Relaxed structures from a DFT study of the reaction Ge2H6(g) + H* → GeH3* + GeH4(g) (exchange with a surface group; the molecule's Ge atom gives one of its own H atoms to the leaving group, and takes the surface's) at a surface Ge atom next to Ge on H-covered Si(001)-2×1

They can include metastable forms and reference structures, such as a clean host or a free molecule. Learned potentials proposed many of the starting structures, and made any amorphous part.

A slab (Ge4H54Si110), relaxed in r2SCAN+rVV10 with the first 64 atoms held:
168
Lattice="15.3748 0 0 0 15.3748 0 0 0 27.5" pbc="T T F"
H 1.922 0.789 6
H 5.766 0.789 6
H 9.609 0.789 6
H 13.453 0.789 6
H 1.922 3.055 6
H 5.766 3.055 6
H 9.609 3.055 6
H 13.453 3.055 6
H 1.922 4.633 6
H 5.766 4.633 6
H 9.609 4.633 6
H 13.453 4.633 6
H 1.922 6.899 6
H 5.766 6.899 6
H 9.609 6.899 6
H 13.453 6.899 6
H 1.922 8.476 6
H 5.766 8.476 6
H 9.609 8.476 6
H 13.453 8.476 6
H 1.922 10.742 6
H 5.766 10.742 6
H 9.609 10.742 6
H 13.453 10.742 6
H 1.922 12.32 6
H 5.766 12.32 6
H 9.609 12.32 6
H 13.453 12.32 6
H 1.922 14.586 6
H 5.766 14.586 6
H 9.609 14.586 6
H 13.453 14.586 6
Si 1.922 1.922 6.968
Si 5.766 1.922 6.968
Si 9.609 1.922 6.968
Si 13.453 1.922 6.968
Si 1.922 5.766 6.968
Si 5.766 5.766 6.968
Si 9.609 5.766 6.968
Si 13.453 5.766 6.968
Si 1.922 9.609 6.968
Si 5.766 9.609 6.968
Si 9.609 9.609 6.968
Si 13.453 9.609 6.968
Si 1.922 13.453 6.968
Si 5.766 13.453 6.968
Si 9.609 13.453 6.968
Si 13.453 13.453 6.968
Si 0 1.922 8.327
Si 3.844 1.922 8.327
Si 7.687 1.922 8.327
Si 11.531 1.922 8.327
Si 0 5.766 8.327
Si 3.844 5.766 8.327
Si 7.687 5.766 8.327
Si 11.531 5.766 8.327
Si 0 9.609 8.327
Si 3.844 9.609 8.327
Si 7.687 9.609 8.327
Si 11.531 9.609 8.327
Si 0 13.453 8.327
Si 3.844 13.453 8.327
Si 7.687 13.453 8.327
Si 11.531 13.453 8.327
Si 3.878 -0.001 9.685
Si 7.652 0 9.684
Si 11.563 0.001 9.681
Si 15.344 0.001 9.681
Si 3.876 3.843 9.683
Si 7.654 3.844 9.685
Si 11.563 3.843 9.683
Si 15.343 3.843 9.682
Si 3.88 7.688 9.686
Si 7.655 7.688 9.688
Si 11.56 7.686 9.684
Si 15.343 7.686 9.683
Si 3.877 11.532 9.685
Si 7.654 11.531 9.686
Si 11.561 11.531 9.684
Si 15.345 11.532 9.682
Si 1.923 0.001 10.957
Si 9.608 0 10.954
Si 1.922 3.844 10.958
Si 9.609 3.844 10.959
Si 1.923 7.687 10.957
Si 9.608 7.687 10.965
Si 1.923 11.531 10.96
Si 9.608 11.53 10.962
Si 13.454 0.005 11.116
Si 5.764 3.842 11.126
Si 13.454 3.841 11.12
Si 5.768 7.691 11.135
Si 13.451 7.682 11.12
Si 5.764 11.533 11.129
Si 13.454 11.533 11.118
Si 5.765 15.371 11.131
Si 1.922 1.922 12.273
Si 9.609 1.92 12.272
Si 1.922 5.765 12.274
Si 9.609 5.763 12.281
Si 1.923 9.608 12.274
Si 9.608 9.609 12.283
Si 1.923 13.455 12.275
Si 9.608 13.456 12.273
Si 5.765 1.92 12.53
Si 13.454 1.922 12.523
Si 5.763 5.762 12.529
Si 13.455 5.76 12.522
Si 5.763 9.617 12.539
Si 13.455 9.607 12.511
Si 5.765 13.45 12.539
Si 13.454 13.461 12.511
Si 0.108 1.923 13.765
Si 3.732 1.921 13.769
Si 7.798 1.915 13.766
Si 11.424 1.917 13.762
Si 7.793 5.741 13.768
Si 11.43 5.739 13.764
Si 0.108 5.764 13.765
Si 3.732 5.765 13.77
Si 0.101 9.603 13.756
Si 3.729 9.609 13.779
Si 7.795 9.633 13.779
Si 11.437 9.627 13.755
Si 0.101 13.46 13.755
Si 3.73 13.454 13.779
Si 7.801 13.46 13.776
Si 11.431 13.466 13.753
Si 0.711 0.001 14.985
Si 3.118 0.003 14.993
Si 8.413 0.003 14.992
Si 10.82 0.001 14.984
Si 0.715 3.843 14.986
Si 3.124 3.843 14.988
Si 8.407 3.829 14.991
Si 10.816 3.829 14.989
Si 0.711 7.687 14.984
Si 3.119 7.685 14.992
Ge 8.372 7.684 15.037
Ge 10.862 7.687 15.028
Si 0.682 11.532 14.968
Si 3.081 11.532 14.976
Si 8.45 11.546 14.979
Si 10.849 11.546 14.971
H 5.759 13.279 16.345
H 3.647 0.011 16.389
H 7.882 0.01 16.387
H 11.363 -0.001 16.375
H 0.178 3.843 16.379
H 3.658 3.843 16.382
H 7.871 3.829 16.384
H 11.355 3.829 16.381
H 0.17 7.689 16.376
H 3.648 7.679 16.388
H 5.758 9.807 16.371
H 0.152 11.531 16.364
H 3.548 11.532 16.393
H 7.98 11.546 16.395
H 11.381 11.546 16.366
H 0.17 15.373 16.377
H 7.82 7.675 16.469
H 11.426 7.689 16.457
Ge 5.769 10.348 17.801
Ge 5.76 12.759 17.783
H 4.536 9.807 18.52
H 7.019 9.818 18.497
H 4.515 13.301 18.481
H 6.998 13.31 18.484

A slab (Ge4H54Si110), relaxed in r2SCAN+rVV10 with the first 64 atoms held:
168
Lattice="15.3748 0 0 0 15.3748 0 0 0 27.5" pbc="T T F"
H 1.922 0.789 6
H 5.766 0.789 6
H 9.609 0.789 6
H 13.453 0.789 6
H 1.922 3.055 6
H 5.766 3.055 6
H 9.609 3.055 6
H 13.453 3.055 6
H 1.922 4.633 6
H 5.766 4.633 6
H 9.609 4.633 6
H 13.453 4.633 6
H 1.922 6.899 6
H 5.766 6.899 6
H 9.609 6.899 6
H 13.453 6.899 6
H 1.922 8.476 6
H 5.766 8.476 6
H 9.609 8.476 6
H 13.453 8.476 6
H 1.922 10.742 6
H 5.766 10.742 6
H 9.609 10.742 6
H 13.453 10.742 6
H 1.922 12.32 6
H 5.766 12.32 6
H 9.609 12.32 6
H 13.453 12.32 6
H 1.922 14.586 6
H 5.766 14.586 6
H 9.609 14.586 6
H 13.453 14.586 6
Si 1.922 1.922 6.968
Si 5.766 1.922 6.968
Si 9.609 1.922 6.968
Si 13.453 1.922 6.968
Si 1.922 5.766 6.968
Si 5.766 5.766 6.968
Si 9.609 5.766 6.968
Si 13.453 5.766 6.968
Si 1.922 9.609 6.968
Si 5.766 9.609 6.968
Si 9.609 9.609 6.968
Si 13.453 9.609 6.968
Si 1.922 13.453 6.968
Si 5.766 13.453 6.968
Si 9.609 13.453 6.968
Si 13.453 13.453 6.968
Si 0 1.922 8.327
Si 3.844 1.922 8.327
Si 7.687 1.922 8.327
Si 11.531 1.922 8.327
Si 0 5.766 8.327
Si 3.844 5.766 8.327
Si 7.687 5.766 8.327
Si 11.531 5.766 8.327
Si 0 9.609 8.327
Si 3.844 9.609 8.327
Si 7.687 9.609 8.327
Si 11.531 9.609 8.327
Si 0 13.453 8.327
Si 3.844 13.453 8.327
Si 7.687 13.453 8.327
Si 11.531 13.453 8.327
Si 3.875 -0.001 9.683
Si 7.654 0 9.682
Si 11.566 -0.001 9.681
Si 15.343 0 9.683
Si 3.876 3.844 9.684
Si 7.654 3.844 9.685
Si 11.562 3.844 9.684
Si 15.343 3.843 9.683
Si 3.878 7.687 9.686
Si 7.656 7.687 9.688
Si 11.561 7.686 9.687
Si 15.341 7.687 9.686
Si 3.875 11.532 9.682
Si 7.655 11.531 9.684
Si 11.565 11.532 9.682
Si 15.343 11.532 9.682
Si 1.922 0 10.958
Si 1.922 3.844 10.959
Si 9.608 3.847 10.961
Si 1.922 7.686 10.96
Si 9.609 7.685 10.968
Si 1.922 11.531 10.958
Si 9.611 11.532 10.956
Si 9.611 15.373 10.951
Si 5.763 -0.001 11.123
Si 13.454 -0.001 11.123
Si 5.764 3.844 11.126
Si 13.454 3.841 11.122
Si 5.767 7.686 11.131
Si 13.45 7.687 11.128
Si 5.763 11.533 11.123
Si 13.455 11.534 11.121
Si 1.921 1.921 12.273
Si 9.613 1.918 12.265
Si 1.924 5.764 12.278
Si 9.605 5.764 12.291
Si 1.922 9.609 12.274
Si 9.613 9.614 12.276
Si 1.922 13.453 12.274
Si 9.609 13.455 12.271
Si 5.762 1.92 12.523
Si 13.454 1.92 12.525
Si 5.762 5.762 12.535
Si 13.453 5.759 12.525
Si 5.762 9.614 12.525
Si 13.456 9.616 12.522
Si 5.764 13.454 12.526
Si 13.454 13.454 12.526
Si 7.798 1.911 13.75
Si 0.108 1.92 13.766
Si 3.733 1.921 13.767
Si 11.423 1.915 13.763
Si 7.787 5.743 13.783
Si 11.428 5.739 13.77
Si 0.107 5.763 13.766
Si 3.733 5.764 13.779
Si 0.109 9.611 13.765
Si 3.733 9.61 13.769
Si 7.794 9.64 13.756
Si 11.431 9.637 13.763
Si 0.109 13.453 13.767
Si 3.734 13.453 13.768
Si 7.797 13.46 13.764
Si 11.422 13.459 13.764
Si 0.717 0 14.986
Si 3.125 0 14.987
Si 8.405 0.002 14.983
Si 10.813 0 14.985
Si 0.713 3.841 14.986
Si 3.121 3.839 14.991
Si 8.406 3.816 14.98
Si 10.814 3.825 14.993
Si 0.709 7.688 14.983
Si 3.116 7.689 14.989
Ge 8.376 7.702 15.024
Ge 10.863 7.691 15.029
Si 0.717 11.531 14.987
Si 3.125 11.532 14.988
Si 8.406 11.546 14.988
Si 10.814 11.546 14.989
H 0.181 0 16.38
H 3.661 0.001 16.381
H 7.865 0.008 16.375
H 11.35 0.001 16.378
H 0.176 3.84 16.379
H 3.647 3.827 16.388
H 7.858 3.768 16.366
H 11.347 3.822 16.387
H 0.173 7.689 16.377
H 3.635 7.7 16.388
H 0.18 11.531 16.38
H 3.66 11.532 16.382
H 7.866 11.54 16.38
H 11.352 11.545 16.382
H 5.833 5.708 16.479
H 11.417 7.695 16.461
H 7.829 7.752 16.457
H 9.23 5.807 17.881
Ge 5.958 6.022 17.969
H 5.746 7.52 18.159
H 4.85 5.278 18.71
Ge 8.11 5.38 18.826
H 8.191 3.869 19.013
H 8.338 6.048 20.179

A slab (Ge4H54Si110), relaxed in r2SCAN+rVV10 with the first 64 atoms held:
168
Lattice="15.3748 0 0 0 15.3748 0 0 0 27.5" pbc="T T F"
H 1.922 0.789 6
H 5.766 0.789 6
H 9.609 0.789 6
H 13.453 0.789 6
H 1.922 3.055 6
H 5.766 3.055 6
H 9.609 3.055 6
H 13.453 3.055 6
H 1.922 4.633 6
H 5.766 4.633 6
H 9.609 4.633 6
H 13.453 4.633 6
H 1.922 6.899 6
H 5.766 6.899 6
H 9.609 6.899 6
H 13.453 6.899 6
H 1.922 8.476 6
H 5.766 8.476 6
H 9.609 8.476 6
H 13.453 8.476 6
H 1.922 10.742 6
H 5.766 10.742 6
H 9.609 10.742 6
H 13.453 10.742 6
H 1.922 12.32 6
H 5.766 12.32 6
H 9.609 12.32 6
H 13.453 12.32 6
H 1.922 14.586 6
H 5.766 14.586 6
H 9.609 14.586 6
H 13.453 14.586 6
Si 1.922 1.922 6.968
Si 5.766 1.922 6.968
Si 9.609 1.922 6.968
Si 13.453 1.922 6.968
Si 1.922 5.766 6.968
Si 5.766 5.766 6.968
Si 9.609 5.766 6.968
Si 13.453 5.766 6.968
Si 1.922 9.609 6.968
Si 5.766 9.609 6.968
Si 9.609 9.609 6.968
Si 13.453 9.609 6.968
Si 1.922 13.453 6.968
Si 5.766 13.453 6.968
Si 9.609 13.453 6.968
Si 13.453 13.453 6.968
Si 0 1.922 8.327
Si 3.844 1.922 8.327
Si 7.687 1.922 8.327
Si 11.531 1.922 8.327
Si 0 5.766 8.327
Si 3.844 5.766 8.327
Si 7.687 5.766 8.327
Si 11.531 5.766 8.327
Si 0 9.609 8.327
Si 3.844 9.609 8.327
Si 7.687 9.609 8.327
Si 11.531 9.609 8.327
Si 0 13.453 8.327
Si 3.844 13.453 8.327
Si 7.687 13.453 8.327
Si 11.531 13.453 8.327
Si 3.876 0 9.683
Si 7.654 0 9.683
Si 11.565 0 9.683
Si 15.343 0 9.683
Si 3.876 3.843 9.683
Si 7.655 3.844 9.684
Si 11.563 3.843 9.684
Si 15.343 3.843 9.683
Si 3.878 7.687 9.685
Si 7.656 7.688 9.686
Si 11.562 7.687 9.686
Si 15.341 7.687 9.685
Si 3.875 11.532 9.683
Si 7.655 11.531 9.684
Si 11.564 11.531 9.684
Si 15.343 11.532 9.683
Si 1.922 0 10.958
Si 9.609 -0.001 10.953
Si 1.922 3.843 10.958
Si 9.609 3.844 10.961
Si 1.922 7.687 10.958
Si 9.609 7.689 10.964
Si 1.922 11.531 10.958
Si 9.609 11.53 10.959
Si 5.765 0 11.124
Si 13.454 0 11.124
Si 5.765 3.841 11.124
Si 13.454 3.841 11.123
Si 5.767 7.688 11.128
Si 13.451 7.688 11.128
Si 5.764 11.533 11.123
Si 13.454 11.533 11.123
Si 1.922 1.922 12.274
Si 9.61 1.918 12.271
Si 1.922 5.765 12.274
Si 9.608 5.766 12.28
Si 1.922 9.609 12.274
Si 9.609 9.611 12.282
Si 1.922 13.453 12.274
Si 9.609 13.454 12.271
Si 5.765 1.92 12.527
Si 13.454 1.92 12.526
Si 5.763 5.761 12.526
Si 13.456 5.762 12.525
Si 5.764 9.614 12.526
Si 13.455 9.614 12.526
Si 5.765 13.454 12.526
Si 13.454 13.454 12.526
Si 0.11 1.921 13.768
Si 3.735 1.921 13.768
Si 7.798 1.913 13.764
Si 11.422 1.913 13.765
Si 7.791 5.743 13.766
Si 11.427 5.744 13.763
Si 0.11 5.764 13.768
Si 3.734 5.764 13.768
Si 0.11 9.61 13.768
Si 3.734 9.61 13.768
Si 7.791 9.633 13.767
Si 11.427 9.634 13.766
Si 0.109 13.453 13.767
Si 3.734 13.453 13.767
Si 7.797 13.459 13.764
Si 11.422 13.46 13.764
Si 0.718 0 14.987
Si 3.126 0 14.987
Si 0.717 3.843 14.988
Si 3.126 3.843 14.988
Si 8.404 3.828 14.985
Si 10.816 3.83 14.982
Si 0.717 7.687 14.986
Si 3.126 7.687 14.986
Ge 8.364 7.688 15.035
Ge 10.855 7.688 15.034
Si 0.718 11.531 14.987
Si 3.126 11.532 14.987
Si 8.405 11.546 14.989
Si 10.814 11.546 14.989
Si 8.405 15.373 14.99
Si 10.814 15.373 14.991
H 0.182 -0.001 16.381
H 3.662 0 16.381
H 0.181 3.842 16.381
H 3.662 3.843 16.382
H 7.842 3.826 16.368
H 11.381 3.837 16.363
H 0.182 7.687 16.38
H 3.662 7.688 16.38
H 0.182 11.531 16.381
H 3.661 11.532 16.381
H 7.867 11.546 16.382
H 11.352 11.546 16.382
H 7.86 15.367 16.38
H 11.359 15.366 16.381
H 7.799 7.69 16.463
H 11.421 7.691 16.461
H 9.52 1.933 17.588
H 9.702 5.697 17.625
H 11.557 2.609 18.817
Ge 10.034 2.662 18.826
Ge 9.264 4.936 18.873
H 7.742 4.981 18.955
H 9.529 1.924 20.063
H 9.838 5.647 20.095

A slab (Ge3H50Si110), relaxed in r2SCAN+rVV10 with the first 64 atoms held:
163
Lattice="15.3748 0 0 0 15.3748 0 0 0 27.5" pbc="T T F"
H 1.922 0.789 6
H 5.766 0.789 6
H 9.609 0.789 6
H 13.453 0.789 6
H 1.922 3.055 6
H 5.766 3.055 6
H 9.609 3.055 6
H 13.453 3.055 6
H 1.922 4.633 6
H 5.766 4.633 6
H 9.609 4.633 6
H 13.453 4.633 6
H 1.922 6.899 6
H 5.766 6.899 6
H 9.609 6.899 6
H 13.453 6.899 6
H 1.922 8.476 6
H 5.766 8.476 6
H 9.609 8.476 6
H 13.453 8.476 6
H 1.922 10.742 6
H 5.766 10.742 6
H 9.609 10.742 6
H 13.453 10.742 6
H 1.922 12.32 6
H 5.766 12.32 6
H 9.609 12.32 6
H 13.453 12.32 6
H 1.922 14.586 6
H 5.766 14.586 6
H 9.609 14.586 6
H 13.453 14.586 6
Si 1.922 1.922 6.968
Si 5.766 1.922 6.968
Si 9.609 1.922 6.968
Si 13.453 1.922 6.968
Si 1.922 5.766 6.968
Si 5.766 5.766 6.968
Si 9.609 5.766 6.968
Si 13.453 5.766 6.968
Si 1.922 9.609 6.968
Si 5.766 9.609 6.968
Si 9.609 9.609 6.968
Si 13.453 9.609 6.968
Si 1.922 13.453 6.968
Si 5.766 13.453 6.968
Si 9.609 13.453 6.968
Si 13.453 13.453 6.968
Si 0 1.922 8.327
Si 3.844 1.922 8.327
Si 7.687 1.922 8.327
Si 11.531 1.922 8.327
Si 0 5.766 8.327
Si 3.844 5.766 8.327
Si 7.687 5.766 8.327
Si 11.531 5.766 8.327
Si 0 9.609 8.327
Si 3.844 9.609 8.327
Si 7.687 9.609 8.327
Si 11.531 9.609 8.327
Si 0 13.453 8.327
Si 3.844 13.453 8.327
Si 7.687 13.453 8.327
Si 11.531 13.453 8.327
Si 3.876 0 9.684
Si 7.654 0 9.683
Si 11.564 0 9.683
Si 15.342 0 9.684
Si 3.875 3.843 9.683
Si 7.655 3.844 9.684
Si 11.563 3.843 9.684
Si 15.342 3.843 9.683
Si 3.877 7.687 9.685
Si 7.656 7.687 9.686
Si 11.563 7.687 9.686
Si 15.341 7.688 9.686
Si 3.876 11.532 9.683
Si 7.655 11.531 9.684
Si 11.565 11.532 9.683
Si 15.343 11.532 9.683
Si 1.922 0 10.958
Si 9.609 0 10.956
Si 1.922 3.843 10.958
Si 9.609 3.845 10.96
Si 1.922 7.687 10.959
Si 9.61 7.687 10.964
Si 1.922 11.531 10.959
Si 9.612 11.533 10.957
Si 5.764 0 11.125
Si 13.453 0 11.125
Si 5.764 3.841 11.123
Si 13.453 3.841 11.123
Si 5.767 7.687 11.128
Si 13.451 7.687 11.129
Si 5.764 11.533 11.123
Si 13.455 11.533 11.123
Si 1.922 1.921 12.274
Si 9.608 1.921 12.273
Si 1.921 5.765 12.274
Si 9.608 5.764 12.281
Si 1.924 9.609 12.275
Si 9.614 9.613 12.274
Si 1.922 13.452 12.275
Si 9.609 13.454 12.273
Si 5.764 1.921 12.526
Si 13.453 1.921 12.527
Si 5.762 5.761 12.525
Si 13.453 5.761 12.526
Si 5.763 9.613 12.524
Si 13.455 9.614 12.527
Si 5.764 13.454 12.526
Si 13.453 13.453 12.527
Si 0.109 1.921 13.767
Si 3.734 1.921 13.768
Si 7.795 1.917 13.765
Si 11.421 1.916 13.765
Si 7.789 5.746 13.765
Si 11.425 5.74 13.767
Si 0.108 5.764 13.767
Si 3.733 5.764 13.768
Si 0.11 9.61 13.767
Si 3.736 9.609 13.771
Si 7.796 9.631 13.752
Si 11.426 9.634 13.767
Si 0.109 13.452 13.768
Si 3.734 13.452 13.768
Si 7.795 13.458 13.765
Si 11.421 13.458 13.766
Si 0.717 -0.001 14.987
Si 3.126 -0.001 14.988
Si 8.404 0 14.987
Si 10.812 0 14.987
Si 0.717 3.843 14.987
Si 3.125 3.843 14.988
Si 8.402 3.832 14.99
Si 10.811 3.829 14.991
Si 0.715 7.686 14.985
Si 3.123 7.685 14.987
Ge 8.349 7.693 15.043
Ge 10.845 7.687 15.029
Si 0.719 11.531 14.988
Si 3.127 11.531 14.989
Si 8.402 11.541 14.985
Si 10.811 11.545 14.991
H 0.182 -0.001 16.381
H 3.661 0 16.382
H 7.867 0 16.38
H 11.349 0 16.38
H 0.181 3.843 16.381
H 3.661 3.844 16.382
H 7.867 3.828 16.384
H 11.348 3.831 16.384
H 0.181 7.686 16.379
H 3.652 7.681 16.383
H 0.182 11.53 16.382
H 3.663 11.532 16.383
H 7.862 11.532 16.378
H 11.347 11.543 16.384
H 11.399 7.689 16.463
H 6.154 8.683 17.236
Ge 7.393 7.791 17.263
H 6.988 6.399 17.74
H 8.396 8.38 18.249
